Relaxed structures from a DFT study of a free-standing (10-10) film of 6 cation layers cut from wurtzite (P63mc) AlN; 2×1 cell, with 4 H2O taken up on each face per 31 Å² cell

They can include metastable forms, forms that only their symmetry keeps from distorting, and reference structures, such as a clean host or a free molecule. Many lattices were held, and may come from another functional. Learned potentials proposed many of the starting structures, and made any amorphous part.

A film (24 Al, 16 H, 24 N and 8 O atoms), relaxed in r2SCAN+rVV10:
72
Lattice="6.2034 0 0 0 4.9695 0 0 0 38.9" pbc="T T F"
H 5.729 3.322 7.01
N 5.824 3.127 7.998
H 0.573 2.818 8.146
H 4.937 1.44 8.32
O 4.348 0.748 8.697
H 3.419 2.284 9.232
Al 5.01 4.209 9.232
H 2.512 3.694 9.344
N 3.35 3.22 9.672
H 3.211 3.008 10.669
O 5.937 4.216 10.694
H 6.136 2.241 11.412
Al 6.125 4.916 12.222
N 6.163 1.821 12.352
O 3.096 2.1 12.442
H 2.289 4.688 12.712
Al 1.565 2.451 13.162
Al 4.602 2.478 13.186
N 1.448 4.349 13.192
O 4.836 4.279 13.343
N 1.536 1.869 14.969
N 4.65 1.857 14.97
Al 4.664 4.947 15.001
Al 1.54 4.953 14.978
N 3.102 4.347 15.849
Al 3.091 2.446 15.856
Al 6.199 2.454 15.868
N 0.004 4.35 15.888
N 3.096 1.863 17.653
N 6.198 1.864 17.661
Al 0 4.938 17.67
Al 3.099 4.935 17.654
Al 1.545 2.451 18.552
Al 4.648 2.451 18.553
N 1.552 4.347 18.557
N 4.648 4.348 18.555
N 1.541 1.862 20.344
N 4.649 1.863 20.345
Al 1.548 4.935 20.348
Al 4.649 4.935 20.348
Al 6.198 2.449 21.246
Al 3.094 2.452 21.231
N 3.099 4.348 21.24
N 6.201 4.348 21.247
N 3.09 1.865 23.012
Al 0.003 4.93 23.045
Al 3.099 4.938 23.033
N 6.195 1.861 23.051
Al 1.554 2.467 23.923
Al 4.634 2.461 23.9
N 4.648 4.341 23.931
N 1.558 4.353 23.932
O 4.462 1.793 25.557
N 1.646 1.863 25.708
Al 1.53 4.935 25.739
Al 4.696 4.961 25.715
H 0.806 2.202 26.189
N 3.134 4.304 26.548
O 6.201 4.584 26.458
Al 3.173 2.43 26.679
H 3.162 4.725 27.489
H 6.086 0.518 28.234
O 3.36 1.729 28.206
N 5.946 0.729 29.23
H 0.58 1.203 29.561
Al 4.285 1.719 29.669
H 5.876 4.762 29.67
O 4.948 3.227 30.207
H 4.359 3.919 30.583
H 2.518 0.326 30.752
N 3.469 0.637 30.902
H 3.562 0.833 31.89

A film (24 Al, 16 H, 24 N and 8 O atoms), relaxed in r2SCAN+rVV10:
72
Lattice="6.2034 0 0 0 4.9695 0 0 0 38.9" pbc="T T F"
H 5.739 3.329 7.004
N 5.832 3.135 7.993
H 0.579 2.825 8.143
H 4.943 1.449 8.315
O 4.355 0.757 8.692
H 3.425 2.293 9.227
Al 5.017 4.217 9.226
H 2.518 3.703 9.339
N 3.356 3.229 9.667
H 3.218 3.017 10.664
O 5.945 4.222 10.687
H 6.143 2.248 11.405
Al 6.132 4.922 12.215
N 6.171 1.827 12.345
O 3.104 2.107 12.435
H 2.296 4.694 12.706
Al 1.572 2.457 13.155
Al 4.609 2.483 13.179
N 1.455 4.354 13.186
O 4.843 4.284 13.337
N 1.544 1.874 14.962
N 4.657 1.862 14.963
Al 1.548 4.958 14.971
Al 4.671 4.951 14.994
Al 3.098 2.45 15.849
N 3.11 4.351 15.843
Al 0.003 2.458 15.861
N 0.012 4.354 15.882
N 3.103 1.866 17.646
Al 3.106 4.938 17.647
N 0.003 1.867 17.654
Al 0.008 4.941 17.663
Al 1.553 2.454 18.547
Al 4.655 2.454 18.545
N 4.655 4.351 18.547
N 1.56 4.351 18.551
N 1.549 1.867 20.339
N 4.656 1.867 20.336
Al 1.556 4.939 20.343
Al 4.657 4.94 20.339
Al 3.104 2.457 21.224
Al 6.202 2.454 21.238
N 0.003 4.352 21.24
N 3.108 4.353 21.233
N 3.102 1.871 23.006
N 6.197 1.868 23.042
Al 0.009 4.937 23.036
Al 3.111 4.945 23.025
Al 1.559 2.476 23.901
Al 4.641 2.468 23.905
N 4.658 4.349 23.932
N 1.567 4.36 23.915
O 4.467 1.802 25.573
N 1.645 1.872 25.676
Al 1.545 4.944 25.717
Al 4.714 4.969 25.72
H 0.805 2.208 26.159
N 3.147 4.314 26.538
O 0.021 4.596 26.454
Al 3.156 2.44 26.667
H 3.162 4.727 27.482
H 0.33 0.618 28.225
O 3.215 1.748 28.213
N 0.559 0.798 29.209
H 5.954 1.273 29.606
Al 2.244 1.762 29.645
H 0.639 4.818 29.618
O 1.581 3.287 30.134
H 2.158 3.978 30.533
H 3.972 0.387 30.795
N 3.012 0.684 30.911
H 2.879 0.876 31.896

A film (24 Al, 16 H, 24 N and 8 O atoms), relaxed in r2SCAN+rVV10:
72
Lattice="6.2034 0 0 0 4.9695 0 0 0 38.6" pbc="T T F"
H 4.463 0.004 7.018
H 0.857 3.11 7.236
H 0.096 1.764 7.785
O 4.608 0.11 7.958
N 0.312 2.73 7.997
H 3.979 1.588 8.776
H 2.879 2.814 8.818
Al 5.278 3.736 8.871
N 3.771 2.507 9.214
H 3.562 2.332 10.207
O 5.777 4.314 10.403
H 6.163 2.252 11.102
Al 6.101 4.954 11.924
N 6.169 1.86 12.052
O 3.11 2.113 12.13
H 2.279 4.726 12.382
Al 1.578 2.487 12.845
Al 4.604 2.521 12.883
N 1.444 4.383 12.87
O 4.832 4.316 13.057
Al 1.545 0.021 14.662
Al 4.667 0.019 14.705
N 1.544 1.908 14.655
N 4.655 1.897 14.666
Al 3.096 2.486 15.549
N 3.103 4.387 15.543
Al 0.004 2.495 15.559
N 0.013 4.391 15.582
Al 3.103 0.006 17.347
N 3.102 1.904 17.346
Al 0.008 0.009 17.363
N 0.002 1.904 17.352
Al 1.551 2.491 18.246
Al 4.654 2.491 18.245
N 4.654 4.389 18.246
N 1.558 4.388 18.252
Al 1.554 0.006 20.042
Al 4.655 0.006 20.039
N 1.547 1.902 20.037
N 4.655 1.903 20.037
Al 0 2.489 20.94
Al 3.1 2.492 20.924
N 0.003 4.387 20.94
N 3.105 4.388 20.932
Al 3.104 0.007 22.725
N 3.095 1.903 22.705
N 6.201 1.9 22.744
Al 0.008 4.969 22.737
Al 1.559 2.505 23.616
Al 4.639 2.499 23.593
N 1.564 4.391 23.624
N 4.653 4.379 23.623
O 4.467 1.83 25.25
Al 1.536 0.002 25.431
Al 4.702 0.029 25.407
N 1.652 1.9 25.402
H 0.811 2.239 25.882
O 0.004 4.62 26.149
N 3.14 4.341 26.242
Al 3.18 2.466 26.373
H 3.168 4.761 27.182
H 6.101 0.547 27.909
O 3.372 1.765 27.901
N 5.971 0.766 28.905
H 0.608 1.244 29.222
Al 4.313 1.755 29.354
H 5.908 4.802 29.351
O 4.98 3.264 29.883
H 4.391 3.955 30.26
H 2.551 0.379 30.468
N 3.512 0.67 30.595
H 3.632 0.86 31.582

A film (24 Al, 16 H, 24 N and 8 O atoms), relaxed in r2SCAN+rVV10:
72
Lattice="6.2034 0 0 0 4.9695 0 0 0 37" pbc="T T F"
H 3.319 2.173 6.988
N 2.931 2.139 7.924
H 1.231 2.158 8.183
H 3.276 1.288 8.367
H 3.318 2.927 8.44
O 0.258 2.165 8.454
H 0.031 1.226 8.584
H 6.143 3.75 9.132
H 2.076 4.561 9.317
O 0.064 4.602 9.593
O 2.992 4.596 9.638
H 0.042 2.123 10.397
Al 3.071 0.004 11.313
Al 6.188 4.913 11.285
N 6.192 1.847 11.398
O 3.083 1.811 11.593
Al 4.628 2.479 12.234
N 1.537 4.353 12.228
N 4.619 4.354 12.194
Al 1.543 2.481 12.252
N 1.527 1.875 14.032
N 4.643 1.877 14.019
Al 1.531 4.947 14.017
Al 4.633 4.947 14.002
Al 3.086 2.46 14.918
Al 6.185 2.463 14.925
N 3.086 4.359 14.909
N 6.18 4.36 14.909
N 3.085 1.873 16.708
N 6.186 1.873 16.712
Al 3.085 4.945 16.702
Al 6.184 4.946 16.702
Al 1.534 2.461 17.605
Al 4.635 2.461 17.605
N 1.533 4.358 17.598
N 4.635 4.357 17.6
N 1.534 1.874 19.397
N 4.636 1.873 19.395
Al 1.533 4.946 19.39
Al 4.635 4.946 19.39
Al 3.087 2.462 20.292
Al 6.185 2.461 20.292
N 3.085 4.359 20.283
N 6.185 4.358 20.287
N 3.09 1.877 22.086
N 6.184 1.876 22.086
Al 3.086 4.95 22.07
Al 6.185 4.946 22.077
Al 1.536 2.464 22.978
Al 4.638 2.464 22.992
N 1.54 4.362 22.963
N 4.627 4.364 22.975
Al 1.525 4.968 24.743
N 1.532 1.871 24.767
N 4.654 1.872 24.801
Al 4.643 4.966 24.76
O 6.188 4.298 25.402
N 3.08 4.335 25.597
Al 3.085 2.431 25.71
Al 6.202 2.491 25.683
H 3.03 4.61 26.598
O 0.084 2.114 27.357
O 3.008 2.12 27.401
H 1.002 2.077 27.673
H 3.145 1.269 27.862
H 3.069 3.714 28.41
O 2.845 4.653 28.543
H 5.981 0.444 28.561
H 6.028 3.775 28.632
H 1.871 4.646 28.813
N 0.172 4.626 29.073
H 5.995 4.657 30.012

A film (24 Al, 16 H, 24 N and 8 O atoms), relaxed in r2SCAN+rVV10:
72
Lattice="6.2034 0 0 0 4.9695 0 0 0 37" pbc="T T F"
H 0.02 2.193 7.006
N 5.774 2.148 7.912
H 4.152 2.17 8.125
H 6.083 1.295 8.376
O 3.182 2.185 8.444
H 6.098 2.943 8.462
H 2.973 1.246 8.597
H 3.053 3.745 9.128
H 1.082 4.581 9.357
O 0.142 4.617 9.618
O 2.933 4.604 9.587
H 3.133 2.136 10.378
Al 0.023 0.02 11.293
Al 3.099 4.929 11.272
N 3.11 1.862 11.382
O 0.011 1.828 11.576
Al 1.554 2.5 12.232
Al 4.672 2.495 12.222
N 1.552 4.372 12.22
N 4.675 4.371 12.17
N 1.569 1.896 14.015
N 4.656 1.897 14.005
Al 1.562 4.968 14.004
Al 4.664 4.967 13.984
Al 0.01 2.481 14.902
Al 3.113 2.484 14.909
N 0.006 4.38 14.893
N 3.117 4.381 14.894
N 0.009 1.894 16.692
N 3.112 1.895 16.697
Al 0.009 4.967 16.686
Al 3.114 4.968 16.687
Al 1.56 2.482 17.589
Al 4.663 2.483 17.589
N 1.561 4.379 17.582
N 4.663 4.379 17.584
N 1.56 1.894 19.381
N 4.663 1.893 19.379
Al 1.56 4.966 19.374
Al 4.663 4.967 19.374
Al 0.008 2.481 20.277
Al 3.112 2.482 20.276
N 0.008 4.377 20.272
N 3.112 4.378 20.267
N 0.007 1.892 22.07
N 3.116 1.893 22.069
Al 0.006 4.963 22.062
Al 3.111 4.966 22.055
N 1.565 4.376 22.947
Al 1.562 2.479 22.962
Al 4.663 2.478 22.976
N 4.652 4.378 22.96
Al 1.549 0.008 24.728
Al 4.667 0.007 24.745
N 1.556 1.881 24.75
N 4.677 1.883 24.784
O 0.009 4.307 25.387
N 3.104 4.343 25.582
Al 3.108 2.44 25.694
Al 0.022 2.499 25.666
H 3.052 4.617 26.583
O 0.103 2.11 27.338
O 3.029 2.122 27.384
H 1.019 2.072 27.657
H 3.162 1.27 27.845
H 3.08 3.712 28.392
H 5.989 0.432 28.544
O 2.854 4.651 28.525
H 6.041 3.764 28.614
H 1.881 4.642 28.796
N 0.181 4.615 29.056
H 6.001 4.645 29.994

A film (24 Al, 16 H, 24 N and 8 O atoms), relaxed in r2SCAN+rVV10:
72
Lattice="6.2034 0 0 0 4.9695 0 0 0 38.1" pbc="T T F"
H 0.388 4.713 7.019
H 1.681 4.104 7.825
H 1.32 0.74 7.947
N 0.924 4.776 7.875
O 2.036 2.18 9.315
H 0.174 4.481 9.376
H 2.614 1.437 9.559
H 2.48 2.991 9.631
H 4.144 4.491 9.947
O 5.905 4.316 10.243
O 3.198 4.63 10.188
H 0.033 2.237 10.986
Al 6.197 4.922 11.818
Al 3.129 0.014 11.886
N 0.014 1.85 11.942
O 3.128 1.821 12.158
N 1.571 4.368 12.738
Al 1.574 2.489 12.783
Al 4.67 2.494 12.808
N 4.657 4.366 12.794
N 1.561 1.893 14.57
N 4.68 1.891 14.588
Al 1.566 4.962 14.551
Al 4.671 4.963 14.576
Al 0.022 2.48 15.478
Al 3.118 2.477 15.469
N 0.023 4.376 15.464
N 3.113 4.376 15.462
N 0.022 1.891 17.266
N 3.119 1.891 17.26
Al 0.022 4.965 17.256
Al 3.118 4.964 17.255
N 4.672 4.376 18.148
Al 1.571 2.48 18.161
Al 4.672 2.479 18.155
N 1.57 4.376 18.155
N 4.672 1.891 19.945
Al 1.571 4.964 19.945
Al 4.673 4.964 19.94
N 1.571 1.892 19.952
Al 0.017 2.479 20.845
Al 3.124 2.48 20.844
N 0.018 4.376 20.84
N 3.124 4.376 20.834
N 0.012 1.892 22.638
N 3.126 1.892 22.636
Al 0.017 4.962 22.631
Al 3.124 4.965 22.622
Al 1.57 2.479 23.524
Al 4.668 2.478 23.549
N 1.579 4.376 23.512
N 4.664 4.378 23.53
Al 1.569 0.01 25.292
Al 4.676 0.005 25.317
N 1.556 1.883 25.306
N 4.673 1.884 25.362
O 0.027 4.307 25.942
Al 0.028 2.5 26.214
N 3.117 4.336 26.158
Al 3.096 2.438 26.282
H 3.135 4.722 27.115
O 2.805 1.834 27.858
O 0.097 2.147 27.912
H 1.044 2.008 28.154
H 5.583 0.507 28.47
H 5.717 3.923 28.541
H 3.278 1.999 28.724
O 5.139 4.666 28.786
N 4.026 2.292 30.225
H 4.424 3.225 30.154
H 4.782 1.619 30.277
H 3.488 2.231 31.081
